Relaxed surfaces of AlLa2I3 (P-3m1)

Miller indices refer to the conventional cell with roughly a = 4.4 Å, c = 27.5 Å. A slab's termination, or an adsorbate's site, needn't be the most stable one. Unless it was free, the lattice is the bulk crystal's, which may come from another functional.

A (0001) slab (2 Al, 6 I and 4 La atoms), relaxed in r2SCAN:
12
Lattice="4.4046 0 0 -2.2023 3.8145 0 0 0 39.5987" pbc="T T F"
I 2.202 1.271 7.822
La 0 0 9.865
I 0 2.543 11.888
I 2.202 1.271 15.477
La 0 0 17.596
Al 0 2.543 19.616
Al 2.202 1.271 19.983
La 0 0 22.003
I 0 2.543 24.122
I 2.202 1.271 27.711
La 0 0 29.734
I 0 2.543 31.777
